Relaxed point defects in Cu2ZnSnSe2S2 (C2)

Each is one defect in a periodic cell, named by the atoms that it adds and removes. Nearby atoms may have rearranged, and its site needn't be the most stable one. Unless it was free, the lattice is the bulk crystal's, which may come from another functional.

Cu in place of one S atom (Cu13S11Se12Sn6Zn6, charge -1), loosely relaxed in r2SCAN:
48
Lattice="3.793 -8.3046 4.9364 3.793 8.3046 4.9364 -4.8482 0 9.9851" pbc="T T T"
Cu 1.046 1.687 1.675
Cu 1.254 -2.691 3.552
Cu 1.536 3.033 3.887
Se -0.594 -1.383 4.383
Zn 3.456 -5.524 4.662
Zn 3.832 5.579 5.038
Se 1.666 -4.174 5.45
Se 1.808 1.308 5.474
Cu -0.094 -0.011 6.295
S 4.489 -1.361 6.735
S -1.772 1.447 6.825
S 4.499 4.198 6.802
Sn 2.834 -8.009 7.345
Sn 2.565 -2.727 7.373
Sn 2.537 2.835 7.437
S 0.664 -1.32 8.013
S 0.522 4.136 8.079
Cu 5.141 -0.123 8.532
Cu -1.05 -2.725 8.559
Cu -1.199 2.694 8.633
Se 3.274 -4.224 9.331
Se 3.394 1.359 9.34
Se -2.868 -1.342 9.454
Zn 1.229 -5.598 9.88
Zn 1.531 -0.148 9.867
Zn 1.31 5.482 9.859
Se -0.581 -4.114 10.476
Se 5.669 -1.403 10.494
Se -0.338 1.302 10.453
Cu 3.818 -2.821 11.271
Cu -1.976 -0.139 11.283
Cu 3.703 2.707 11.345
S 2.163 -1.336 11.678
S 2.077 4.258 11.755
Sn 0.22 2.831 12.45
Sn 0.349 -2.843 12.704
S 4.468 1.379 13.001
S -1.836 -1.341 13.087
S -1.628 4.302 13.166
Cu 2.749 -0.067 13.443
Se 0.911 1.301 14.357
Zn -1.075 -0.075 14.849
Se 0.817 -4.957 15.155
Se 3.115 -1.49 15.379
Cu 1.376 2.824 16.198
Cu 1.294 -2.855 16.292
Sn 3.906 0.031 17.311
S 1.908 1.358 17.874

Cu in place of one S atom (Cu13S11Se12Sn6Zn6, charge -3), loosely relaxed in r2SCAN:
48
Lattice="3.793 -8.3046 4.9364 3.793 8.3046 4.9364 -4.8482 0 9.9851" pbc="T T T"
Cu 1.147 1.587 2.052
Cu 1.259 -2.767 3.561
Cu 1.626 3.391 3.875
Se -0.652 -1.446 4.286
Se 1.631 1.123 4.405
Zn 3.399 -5.828 5.071
Zn 3.928 5.583 5.192
Se 1.667 -4.187 5.504
Cu -0.024 0.103 6.051
S 4.427 -1.237 6.685
S -1.724 1.463 6.84
S 4.455 4.12 6.849
Sn 2.726 -8.026 7.22
Sn 2.315 2.598 7.206
Sn 2.537 -2.649 7.349
S 0.669 -1.15 7.913
S 0.416 4.157 8.184
Cu 5.123 -0.073 8.539
Cu -0.976 -2.612 8.585
Cu -1.341 2.758 8.691
Se 3.257 -4.125 9.338
Se 3.413 1.421 9.396
Se -2.817 -1.276 9.543
Zn 1.283 5.458 9.844
Zn 1.278 -5.622 9.872
Zn 1.576 -0.054 9.873
Se -0.553 -4.153 10.412
Se 5.643 -1.489 10.439
Se -0.347 1.337 10.516
Cu 3.79 -2.821 11.347
Cu -1.774 -0.263 11.423
Cu 3.676 2.745 11.398
S 2.118 -1.314 11.688
S 2.09 4.332 11.798
Sn 0.133 -8.258 12.419
Sn 0.231 2.903 12.479
Sn 0.558 -3.11 12.666
S 4.425 1.367 13.036
S -1.62 -1.703 13.067
S -1.486 4.529 13.17
Cu 2.691 -0.057 13.469
Se 0.888 1.334 14.386
Zn -1.111 -0.101 14.635
Se 0.738 -5.019 15.369
Se 3.104 -1.45 15.4
Cu 1.202 -2.796 16.287
Cu 1.384 2.826 16.267
S 1.952 1.393 17.968

Cu in place of one Se atom (Cu13S12Se11Sn6Zn6, charge +1), relaxed in r2SCAN:
48
Lattice="3.793 -8.3046 4.9364 3.793 8.3046 4.9364 -4.8482 0 9.9851" pbc="T T T"
S 0.659 1.436 1.829
Cu 1.523 2.621 3.511
Cu 1.388 -2.762 3.576
Se -0.478 -1.459 4.439
Zn 3.737 -5.555 4.917
Zn 3.748 -0.118 4.954
Se 1.859 -4.147 5.533
Se 1.762 1.363 5.491
Cu -0.018 -0.083 6.374
S 4.459 -1.378 6.801
S -1.672 1.436 6.802
S 4.547 4.217 6.766
Sn 2.625 2.839 7.427
Sn 2.678 -2.918 7.691
S 0.633 4.171 8.044
S 0.707 -1.401 8.065
Cu 5.135 0.026 8.425
Cu -1.059 -2.744 8.551
Cu -1.093 2.753 8.562
Se -2.895 -1.407 9.424
Se 3.319 1.356 9.375
Cu 3.558 -4.335 9.642
Zn 1.34 -0.056 9.844
Zn 1.365 -5.625 9.915
Zn 1.352 5.468 9.936
Se 5.634 -1.415 10.342
Se -0.551 -4.204 10.436
Se -0.604 1.334 10.448
Cu -2.46 0.036 11.328
Cu 3.815 2.806 11.274
Cu 3.893 -2.596 11.474
S 2.063 -1.328 11.716
S 2.073 4.197 11.778
Sn 0.15 -8.235 12.406
Sn 0.142 -2.718 12.423
Sn 6.338 0.025 12.381
Sn 0.152 2.8 12.409
S -1.783 -1.323 13.036
S 4.426 1.443 13.003
S -1.802 4.209 13.048
Cu 2.721 -0.024 13.48
Se 0.892 -4.197 14.365
Se 0.869 1.303 14.37
Zn -1.038 5.472 14.899
Se 3.198 -1.429 15.396
Cu 1.384 2.748 16.242
Cu 1.345 -2.744 16.251
S 2.014 1.442 17.992

Cu in place of one Se atom (Cu13S12Se11Sn6Zn6, charge -1), relaxed in r2SCAN:
48
Lattice="3.793 -8.3046 4.9364 3.793 8.3046 4.9364 -4.8482 0 9.9851" pbc="T T T"
S 0.662 1.435 1.801
Cu 1.471 2.618 3.514
Cu 1.39 -2.797 3.581
Se -0.444 -1.422 4.419
Zn 3.714 -5.531 4.899
Zn 3.741 -0.059 4.889
Zn 3.747 5.424 4.927
Se 1.838 -4.15 5.529
Se 1.782 1.341 5.479
Cu -0.02 -0.063 6.397
S 4.565 -1.225 6.659
S 4.518 4.183 6.77
S -1.718 1.395 6.853
Sn 2.586 2.825 7.431
Sn 2.828 -2.83 7.662
S 0.681 -1.42 8.057
S 0.646 4.185 8.122
Cu 5.12 0.025 8.448
Cu -1.077 -2.788 8.579
Cu -1.094 2.766 8.552
Se 3.287 1.335 9.386
Se -2.941 -1.495 9.477
Cu 3.559 -4.301 9.645
Zn 1.31 -0.089 9.824
Zn 1.583 -5.536 9.942
Zn 1.416 5.49 9.949
Se -0.537 -4.254 10.443
Se 5.581 -1.437 10.358
Se -0.615 1.337 10.443
Cu -2.457 0.02 11.314
Cu 3.819 2.752 11.289
Cu 3.842 -2.647 11.492
S 2.042 -1.324 11.731
S 2.11 4.197 11.77
Sn 0.128 -2.737 12.381
Sn 6.315 0.053 12.369
Sn 0.144 2.838 12.396
Sn 0.158 -8.266 12.453
S -1.796 -1.343 13.018
S -1.868 4.216 13.035
S 4.427 1.45 13.054
Cu 2.71 -0.004 13.488
Se 0.861 1.324 14.346
Se 0.88 -4.185 14.358
Se 3.247 -1.439 15.388
Cu 1.362 -2.729 16.244
Cu 1.385 2.728 16.234
S 2.012 1.439 18.011

Cu in place of one Se atom (Cu13S12Se11Sn6Zn6, charge -3), loosely relaxed in r2SCAN:
48
Lattice="3.793 -8.3046 4.9364 3.793 8.3046 4.9364 -4.8482 0 9.9851" pbc="T T T"
S 0.705 1.572 1.939
Cu 1.283 -2.664 3.634
Cu 1.705 2.615 3.584
Se -0.466 -1.243 4.508
Zn 3.65 -5.694 4.959
Zn 3.724 5.317 4.96
Se 1.811 -4.178 5.468
Se 2.112 1.345 5.524
S -0.928 2.385 6.24
Cu 0.066 0.254 6.319
S 4.385 -1.564 6.75
S 4.557 4.191 6.86
Sn 2.657 2.822 7.56
Sn 2.511 -3.037 7.732
S 0.567 -1.302 7.991
S 0.83 4.23 8.443
Cu -1.073 2.888 8.467
Cu -1.191 -2.617 8.64
Cu 5.039 -0.349 8.581
Se 3.316 1.204 9.445
Se -3.113 -1.436 9.543
Zn 1.17 -5.575 9.792
Cu 3.596 -4.26 9.797
Zn 1.291 -0.138 9.847
Se 5.158 -2.388 9.977
Zn 1.51 5.655 10.172
Se -0.623 1.311 10.372
Se -0.714 -4.211 10.485
Cu 3.818 2.737 11.273
Cu -2.517 0.072 11.354
S 1.991 -1.383 11.792
Cu 3.83 -2.633 11.891
S 2.17 4.189 11.891
Sn 6.299 -0.108 12.052
Sn 0.279 2.704 12.356
Sn 0.359 -7.987 12.453
Sn 0.069 -2.769 12.457
S 4.404 1.401 13.004
S -1.6 4.111 12.96
S -1.803 -1.309 13.051
Cu 2.831 -0.149 13.558
Se 0.824 -4.287 14.356
Se 0.964 1.253 14.382
Zn -0.945 -0.216 14.956
Se 3.232 -1.452 15.543
Cu 1.369 -2.836 16.261
Cu 1.344 2.607 16.414
S 1.846 1.221 18.15

Cu in place of one Zn atom (Cu13S12Se12Sn6Zn5, charge -1), relaxed in r2SCAN:
48
Lattice="3.793 -8.3046 4.9364 3.793 8.3046 4.9364 -4.8482 0 9.9851" pbc="T T T"
S 0.731 1.441 1.821
Cu 1.381 -2.795 3.599
Cu 1.364 2.739 3.563
Se -0.465 -1.444 4.443
Cu 3.791 -5.673 4.942
Se 1.883 -4.237 5.465
Se 1.842 1.338 5.486
Cu -0.005 -0.023 6.347
S 4.507 -1.343 6.785
S -1.704 1.425 6.833
S 4.529 4.199 6.778
Sn 2.632 -8.22 7.431
Sn 2.559 -2.739 7.391
Sn 2.596 2.823 7.438
S 0.644 -1.34 8.089
S 0.651 4.185 8.084
Cu 5.183 -0.013 8.503
Cu -1.066 -2.784 8.57
Cu -1.088 2.779 8.567
Se 3.324 -4.196 9.37
Se -2.897 -1.426 9.428
Se 3.334 1.331 9.388
Zn 1.372 -5.595 9.928
Zn 1.37 -0.062 9.928
Zn 1.372 5.475 9.929
Se 5.645 -1.426 10.432
Se -0.577 -4.197 10.483
Se -0.588 1.333 10.469
Cu 3.806 -2.788 11.285
Cu 3.833 2.773 11.287
Cu -2.438 -0.02 11.358
S 2.104 -1.337 11.766
S 2.097 4.186 11.773
Sn 0.116 -8.222 12.427
Sn 0.15 2.823 12.42
Sn 0.183 -2.736 12.462
S 4.451 1.424 13.023
S -1.761 -1.348 13.077
S -1.783 4.196 13.075
Cu 2.748 -0.02 13.51
Se 0.862 -4.244 14.391
Se 0.906 1.338 14.371
Zn -1.052 -0.065 14.923
Zn -1.052 5.48 14.919
Se 3.208 -1.448 15.414
Cu 1.349 -2.802 16.253
Cu 1.38 2.733 16.293
S 2.02 1.441 18.038

Cu in place of one Sn atom (Cu13S12Se12Sn5Zn6, charge -3), relaxed in r2SCAN:
48
Lattice="3.793 -8.3046 4.9364 3.793 8.3046 4.9364 -4.8482 0 9.9851" pbc="T T T"
S 0.654 1.35 1.887
Cu 1.335 2.74 3.518
Cu 1.26 -2.724 3.588
Se -0.537 -1.336 4.317
Zn 3.759 -0.062 4.943
Zn 3.7 5.555 4.975
Zn 3.799 -5.705 5.072
Se 1.851 -4.2 5.459
Se 1.804 1.336 5.48
Cu -0.058 -0.083 6.283
S 4.504 -1.334 6.794
S -1.706 1.429 6.831
S 4.537 4.201 6.771
Cu 2.574 -8.134 7.432
Sn 2.582 -2.746 7.434
Sn 2.584 2.837 7.433
S 0.662 -1.334 8.077
S 0.633 4.197 8.101
Cu -1.049 -2.793 8.556
Cu 5.208 -0.079 8.589
Cu -1.068 2.747 8.581
Se 3.315 -4.201 9.408
Se -2.876 -1.439 9.433
Se 3.359 1.341 9.386
Zn 1.361 -5.701 9.795
Zn 1.411 -0.062 9.93
Zn 1.467 5.559 9.893
Se -0.554 -4.213 10.475
Se 5.704 -1.341 10.547
Se -0.563 1.308 10.485
Cu 3.905 -2.735 11.279
Cu 3.834 2.742 11.342
Cu -2.473 -0.007 11.366
S 2.093 4.197 11.746
S 2.117 -1.355 11.772
Sn 0.157 -8.25 12.426
Sn 0.159 -2.701 12.428
Sn 0.159 2.842 12.426
S 4.504 1.353 12.978
S -1.796 -1.351 13.08
S -1.775 4.194 13.104
Cu 2.787 -0.009 13.485
Se 0.872 -4.215 14.379
Se 0.883 1.309 14.369
Se 3.193 -1.441 15.419
Cu 1.361 -2.799 16.294
Cu 1.381 2.743 16.271
S 2.019 1.425 18.022

Cu in place of one Sn atom (Cu13S12Se12Sn5Zn6, charge -2, atomic moments summing to 0.9 μB), relaxed in r2SCAN:
48
Lattice="3.793 -8.3046 4.9364 3.793 8.3046 4.9364 -4.8482 0 9.9851" pbc="T T T"
S 0.619 1.369 1.902
Cu 1.35 2.753 3.507
Cu 1.272 -2.732 3.597
Se -0.528 -1.346 4.33
Zn 3.778 -0.065 4.944
Zn 3.7 5.538 4.995
Zn 3.783 -5.692 5.057
Se 1.839 -4.199 5.468
Se 1.826 1.34 5.474
Cu -0.032 -0.069 6.28
S 4.512 -1.339 6.793
S -1.701 1.419 6.832
S 4.532 4.19 6.784
Cu 2.58 -8.178 7.432
Sn 2.581 -2.735 7.434
Sn 2.583 2.821 7.435
S 0.654 -1.338 8.077
S 0.637 4.187 8.086
Cu -1.072 -2.778 8.573
Cu 5.191 -0.068 8.589
Cu -1.066 2.747 8.579
Se 3.326 -4.202 9.397
Se 3.339 1.341 9.391
Se -2.899 -1.427 9.45
Zn 1.38 -5.693 9.804
Zn 1.387 -0.066 9.931
Zn 1.469 5.536 9.879
Se -0.553 -4.226 10.464
Se 5.689 -1.35 10.536
Se -0.59 1.317 10.495
Cu 3.889 -2.742 11.269
Cu -2.493 0.015 11.388
Cu 3.816 2.75 11.356
S 2.111 -1.359 11.776
S 2.088 4.207 11.758
Sn 0.158 -8.247 12.425
Sn 0.158 -2.727 12.428
Sn 0.157 2.844 12.427
S 4.541 1.363 12.96
S -1.794 -1.354 13.078
S -1.768 4.209 13.099
Cu 2.805 0.012 13.464
Se 0.872 -4.225 14.384
Se 0.91 1.315 14.359
Se 3.217 -1.433 15.404
Cu 1.382 -2.787 16.277
Cu 1.381 2.743 16.272
S 2.017 1.416 18.019

Zn in place of one S atom (Cu12S11Se12Sn6Zn7, charge +2), relaxed in r2SCAN:
48
Lattice="3.793 -8.3046 4.9364 3.793 8.3046 4.9364 -4.8482 0 9.9851" pbc="T T T"
Zn 1.166 1.625 1.823
Cu 1.281 -2.777 3.586
Cu 1.54 2.986 3.912
Se -0.519 -1.428 4.411
Zn 3.73 5.466 4.993
Se 1.786 -4.216 5.491
Se 1.822 1.272 5.495
Cu -0.054 -0.058 6.324
S 4.513 -1.334 6.789
S -1.72 1.408 6.836
S 4.49 4.161 6.792
Sn 2.671 -8.157 7.382
Sn 2.576 -2.697 7.411
Sn 2.57 2.789 7.463
S 0.636 -1.346 8.07
S 0.637 4.182 8.085
Cu -1.075 2.777 8.518
Cu -1.082 -2.746 8.598
Cu 5.122 -0.058 8.582
Se 3.278 -4.25 9.342
Se 3.317 1.327 9.422
Se -2.949 -1.433 9.465
Zn 1.314 -5.668 9.916
Zn 1.402 -0.122 9.921
Zn 1.354 5.474 9.921
Se -0.551 1.38 10.436
Se -0.609 -4.23 10.457
Se 5.594 -1.457 10.468
Cu 3.782 -2.858 11.269
Cu -2.063 -0.19 11.26
Cu 3.76 2.735 11.352
S 2.102 -1.395 11.774
S 2.098 4.236 11.785
Sn 0.14 -8.25 12.416
Sn 0.15 -2.756 12.403
Sn 0.206 2.835 12.44
S 4.413 1.378 13.017
S -1.736 4.247 13.016
S -1.803 -1.396 13.107
Cu 2.698 -0.031 13.475
Se 0.904 -4.228 14.407
Se 0.899 1.316 14.375
Zn -1.159 -5.463 14.71
Zn -1.042 -0.084 14.921
Se 3.203 -1.422 15.39
Cu 1.378 -2.726 16.242
Cu 1.352 2.748 16.278
S 1.958 1.38 18.003

Zn in place of one S atom (Cu12S11Se12Sn6Zn7, charge -2), loosely relaxed in r2SCAN:
48
Lattice="3.793 -8.3046 4.9364 3.793 8.3046 4.9364 -4.8482 0 9.9851" pbc="T T T"
Zn 1.148 1.451 2.098
Sn -1.121 0.054 2.508
Cu 1.295 -2.859 3.623
Cu 1.55 3.289 3.829
Se -0.619 -1.652 4.482
Se 1.591 1.079 4.584
Zn 3.811 5.51 5.116
Zn 3.913 -5.732 5.16
Se 1.886 -4.278 5.518
Cu -0.041 -0.02 6.147
S 4.422 -1.224 6.757
S -1.679 1.417 6.836
S 4.496 4.145 6.818
Sn 2.401 2.61 7.246
Sn 2.53 -2.672 7.388
S 0.642 -1.222 8.009
S 0.545 4.198 8.143
Cu -1.155 2.79 8.549
Cu -1.006 -2.706 8.595
Cu 5.138 0.007 8.565
Se 3.232 -4.157 9.373
Se -2.882 -1.392 9.466
Se 3.37 1.388 9.474
Zn 1.338 -5.701 9.884
Zn 1.481 -0.015 9.894
Zn 1.266 5.358 9.962
Se -0.569 -4.241 10.44
Se 5.597 -1.494 10.428
Se -0.493 1.413 10.463
Cu 3.777 -2.803 11.338
Cu -1.929 -0.215 11.262
Cu 3.806 2.782 11.381
S 2.078 -1.322 11.738
S 2.089 4.207 11.854
Sn 0.134 -8.213 12.441
Sn 0.234 -2.8 12.393
Sn 0.167 2.854 12.503
S -1.752 -1.532 13.035
S -1.634 4.456 13.047
S 4.379 1.355 13.054
Cu 2.681 -0.051 13.51
Se 0.858 -4.187 14.415
Se 0.857 1.308 14.424
Zn -1.132 -0.076 14.784
Se 3.183 -1.401 15.431
Cu 1.275 -2.644 16.228
Cu 1.363 2.737 16.335
S 2.02 1.447 18.101

Zn in place of one S atom (Cu12S11Se12Sn6Zn7, charge -4), loosely relaxed in r2SCAN:
48
Lattice="3.793 -8.3046 4.9364 3.793 8.3046 4.9364 -4.8482 0 9.9851" pbc="T T T"
Zn 1.203 1.46 2.102
Sn -1.108 0.079 2.508
Cu 1.361 -2.925 3.63
Cu 1.512 3.293 3.89
Se -0.531 -1.651 4.471
Se 1.638 1.043 4.544
Zn 3.694 5.484 5.142
Se 1.93 -4.472 5.402
Cu -0.028 0.016 6.15
S 4.58 -1.138 6.689
S -1.692 1.461 6.785
S 4.456 4.119 6.806
Sn 2.362 2.583 7.241
Sn 2.413 -2.557 7.277
S 0.362 -1.043 8.141
S 0.576 4.201 8.177
Cu 5.141 0.032 8.55
Cu -1.119 2.757 8.544
Cu -1.109 -2.682 8.642
Se 3.208 -4.167 9.382
Se -3.007 -1.424 9.52
Se 3.325 1.355 9.457
Zn 1.359 -5.661 9.857
Zn 1.444 -0.04 9.887
Zn 1.372 5.343 9.974
Se -0.588 -4.242 10.447
Se 5.538 -1.454 10.464
Se -0.504 1.373 10.452
Cu -1.96 -0.243 11.257
Cu 3.751 -2.837 11.351
Cu 3.813 2.762 11.361
S 2.077 -1.322 11.755
S 2.148 4.215 11.871
Sn 0.162 -8.229 12.436
Sn 0.253 -2.821 12.387
Sn 0.132 2.894 12.499
S -1.721 -1.555 13.039
S 4.379 1.354 13.055
S -1.736 4.509 13.066
Cu 2.683 -0.045 13.532
Se 0.911 -4.19 14.401
Se 0.891 1.327 14.432
Zn -1.067 -0.076 14.79
Zn -0.873 -5.751 15.144
Se 3.282 -1.433 15.406
Cu 1.337 -2.626 16.196
Cu 1.368 2.728 16.378
S 2.07 1.444 18.125

Zn in place of one S atom (Cu12S11Se12Sn6Zn7, charge +1, atomic moments summing to 0.8 μB), relaxed in r2SCAN:
48
Lattice="3.793 -8.3046 4.9364 3.793 8.3046 4.9364 -4.8482 0 9.9851" pbc="T T T"
Zn 1.181 1.676 1.809
Cu 1.286 -2.79 3.59
Cu 1.548 2.999 3.904
Se -0.527 -1.462 4.433
Zn 3.778 -0.076 4.949
Zn 3.743 5.493 5.007
Se 1.803 -4.236 5.489
Se 1.798 1.28 5.493
Cu -0.07 -0.069 6.327
S 4.498 -1.345 6.788
S -1.724 1.415 6.833
S 4.503 4.162 6.786
Sn 2.688 -8.148 7.39
Sn 2.568 -2.717 7.415
Sn 2.568 2.803 7.449
S 0.637 -1.351 8.072
S 0.635 4.179 8.084
Cu -1.09 2.778 8.521
Cu -1.084 -2.754 8.596
Cu 5.132 -0.067 8.568
Se 3.267 -4.269 9.346
Se 3.335 1.332 9.404
Se -2.933 -1.416 9.47
Zn 1.294 -5.685 9.894
Zn 1.412 -0.105 9.906
Zn 1.354 5.469 9.927
Se -0.518 1.385 10.432
Se -0.608 -4.223 10.462
Se 5.591 -1.467 10.462
Cu 3.78 -2.86 11.263
Cu -2.048 -0.167 11.267
Cu 3.753 2.734 11.343
S 2.103 -1.381 11.747
S 2.089 4.223 11.793
Sn 0.141 -8.251 12.416
Sn 0.154 -2.723 12.382
Sn 0.199 2.827 12.456
S 4.38 1.365 13.019
S -1.712 4.276 13.042
S -1.813 -1.386 13.108
Cu 2.692 -0.062 13.485
Se 0.896 -4.189 14.362
Se 0.882 1.299 14.381
Zn -1.112 -5.487 14.75
Se 3.194 -1.438 15.406
Cu 1.355 -2.748 16.246
Cu 1.361 2.734 16.277
S 1.971 1.385 18.014

Zn in place of one Se atom (Cu12S12Se11Sn6Zn7, charge -2), relaxed in r2SCAN:
48
Lattice="3.793 -8.3046 4.9364 3.793 8.3046 4.9364 -4.8482 0 9.9851" pbc="T T T"
S 0.724 1.577 1.849
Cu 1.256 -2.699 3.506
Cu 1.673 2.615 3.534
Se -0.512 -1.298 4.324
Zn 3.749 -5.557 4.937
Zn 3.722 0.002 4.858
Zn 3.716 5.338 4.893
Se 1.809 -4.151 5.361
Se 1.767 1.382 5.525
Cu -0.062 -0.066 6.345
S 4.497 -1.248 6.587
S 4.549 4.167 6.744
S -1.734 1.383 6.922
Sn 2.737 -2.87 7.465
Sn 2.625 2.827 7.489
S 0.681 -1.404 8.022
S 0.676 4.126 8.292
Cu 5.069 -0.162 8.52
Cu -1.105 2.727 8.629
Cu -1.082 -2.734 8.654
Se 3.355 1.311 9.436
Se -2.999 -1.458 9.513
Zn 3.658 -4.167 9.641
Zn 1.393 -0.136 9.805
Zn 1.663 -5.471 10.016
Se 5.226 -2.166 9.974
Zn 1.495 5.585 9.984
Se -0.512 -4.213 10.505
Se -0.546 1.254 10.453
Cu -2.5 0.083 11.34
Cu 3.868 2.789 11.342
Cu 3.751 -2.713 11.748
S 2.056 -1.281 11.812
S 2.154 4.256 11.801
Sn 6.14 0.097 12.027
Sn 0.267 2.802 12.32
Sn 0.098 -2.665 12.436
Sn 0.13 -8.269 12.459
S -1.676 4.17 12.909
S -1.85 -1.292 13.027
S 4.435 1.629 13.196
Cu 2.789 0.089 13.512
Se 0.877 -4.18 14.343
Se 0.868 1.368 14.354
Se 3.243 -1.412 15.398
Cu 1.352 -2.718 16.217
Cu 1.452 2.72 16.31
S 1.957 1.34 18.07

Zn in place of one Se atom (Cu12S12Se11Sn6Zn7, charge -4), loosely relaxed in r2SCAN:
48
Lattice="3.793 -8.3046 4.9364 3.793 8.3046 4.9364 -4.8482 0 9.9851" pbc="T T T"
S 0.619 1.512 1.824
Cu 1.231 -2.655 3.463
Cu 1.666 2.495 3.493
Se -0.57 -1.312 4.325
Zn 3.621 -5.591 4.941
Zn 3.702 0.084 4.92
Se 1.73 -4.128 5.355
Se 1.846 1.477 5.602
Cu 0.033 -0.016 6.298
S 4.974 4.404 6.522
S 4.485 -1.258 6.59
S -1.678 1.379 6.917
Sn 2.728 -2.894 7.483
Sn 2.852 3.091 7.712
S 0.678 -1.403 7.997
S 0.436 4.188 8.347
Cu 5.093 -0.207 8.522
Cu -1.068 -2.738 8.638
Cu -1.209 2.699 8.666
Se -2.996 -1.441 9.442
Se 3.391 1.094 9.638
Zn 3.796 -4.261 9.677
Zn 1.381 -0.166 9.808
Zn 1.39 5.566 9.922
Zn 1.769 -5.457 10.031
Se 5.285 -2.267 9.959
Se -0.588 1.211 10.449
Se -0.359 -4.19 10.476
Cu -2.563 0.051 11.337
Cu 3.815 2.776 11.356
Cu 3.718 -2.67 11.72
S 1.998 -1.289 11.835
S 2.117 4.269 11.78
Sn 5.999 0.053 12.048
Sn 0.267 2.772 12.287
Sn 0.148 -8.217 12.445
Sn 0.047 -2.66 12.462
S -1.698 4.102 12.847
S -1.841 -1.213 13.086
S 4.431 1.678 13.261
Cu 2.788 0.089 13.5
Se 0.884 1.383 14.336
Se 0.746 -4.219 14.368
Zn -1.079 5.252 14.811
Se 3.204 -1.379 15.42
Cu 1.33 -2.733 16.19
Cu 1.585 2.706 16.25
S 1.919 1.335 18.033

Zn in place of one Se atom (Cu12S12Se11Sn6Zn7, charge +1, atomic moments summing to 0.8 μB), relaxed in r2SCAN:
48
Lattice="3.793 -8.3046 4.9364 3.793 8.3046 4.9364 -4.8482 0 9.9851" pbc="T T T"
S 0.657 1.442 1.863
Cu 1.387 -2.77 3.567
Cu 1.532 2.591 3.57
Se -0.462 -1.467 4.451
Zn 3.741 -5.557 4.933
Zn 3.784 -0.101 4.937
Zn 3.793 5.432 4.96
Se 1.846 -4.155 5.509
Se 1.803 1.31 5.529
Cu -0.031 -0.076 6.373
S 4.529 -1.319 6.751
S 4.547 4.174 6.79
S -1.715 1.355 6.901
Sn 2.635 2.802 7.473
Sn 2.703 -2.818 7.603
S 0.676 -1.377 8.071
S 0.664 4.139 8.125
Cu 5.136 0.012 8.456
Cu -1.057 -2.748 8.586
Cu -1.078 2.732 8.589
Se 3.323 1.321 9.421
Se -2.911 -1.453 9.495
Zn 3.492 -4.415 9.745
Zn 1.345 -0.087 9.874
Zn 1.325 -5.733 10.031
Zn 1.384 5.448 9.983
Se 5.622 -1.447 10.366
Se -0.548 -4.227 10.455
Se -0.592 1.315 10.483
Cu 3.835 2.785 11.3
Cu -2.461 0.043 11.362
Cu 3.916 -2.649 11.529
S 2.077 -1.378 11.735
S 2.099 4.184 11.819
Sn 0.145 -2.746 12.446
Sn 6.337 0.014 12.395
Sn 0.161 2.803 12.424
S 4.434 1.43 13.041
S -1.773 -1.336 13.051
S -1.815 4.195 13.077
Cu 2.736 -0.057 13.484
Se 0.904 -4.22 14.388
Se 0.903 1.292 14.37
Se 3.221 -1.455 15.415
Cu 1.363 -2.767 16.273
Cu 1.393 2.718 16.257
Sn 3.918 0.001 17.413
S 2.019 1.425 18.025

Zn in place of one Se atom (Cu12S12Se11Sn6Zn7, charge -1, atomic moments summing to 0.8 μB), loosely relaxed in r2SCAN:
48
Lattice="3.793 -8.3046 4.9364 3.793 8.3046 4.9364 -4.8482 0 9.9851" pbc="T T T"
S 0.707 1.569 1.851
Cu 1.245 -2.674 3.504
Cu 1.659 2.615 3.526
Se -0.533 -1.321 4.347
Zn 3.757 -5.562 4.932
Zn 3.748 -0.021 4.884
Zn 3.727 5.338 4.891
Se 1.826 -4.132 5.365
Se 1.782 1.391 5.525
Cu -0.061 -0.047 6.322
S 4.468 -1.316 6.631
S 4.555 4.173 6.756
S -1.719 1.411 6.898
Sn 2.638 -2.848 7.477
Sn 2.637 2.826 7.487
S 0.66 -1.366 8.022
S 0.678 4.113 8.271
Cu 5.082 -0.158 8.513
Cu -1.085 -2.723 8.641
Cu -1.104 2.728 8.632
Se 3.365 1.309 9.434
Se -2.999 -1.439 9.504
Zn 3.664 -4.157 9.608
Zn 1.397 -0.123 9.829
Se 5.219 -2.196 9.947
Zn 1.596 -5.496 9.986
Zn 1.468 5.548 9.997
Se -0.511 -4.187 10.501
Se -0.548 1.254 10.455
Cu 3.899 2.806 11.326
Cu -2.499 0.091 11.353
Cu 3.788 -2.685 11.76
S 2.063 -1.288 11.81
S 2.155 4.238 11.808
Sn 6.147 0.064 12.02
Sn 0.272 2.779 12.338
Sn 0.13 -8.253 12.45
Sn 0.106 -2.666 12.45
S -1.662 4.156 12.915
S -1.836 -1.287 13.04
S 4.437 1.617 13.164
Cu 2.792 0.086 13.519
Se 0.885 -4.18 14.351
Se 0.884 1.36 14.373
Se 3.238 -1.408 15.4
Cu 1.374 -2.719 16.221
Cu 1.457 2.737 16.309
S 1.951 1.345 18.061
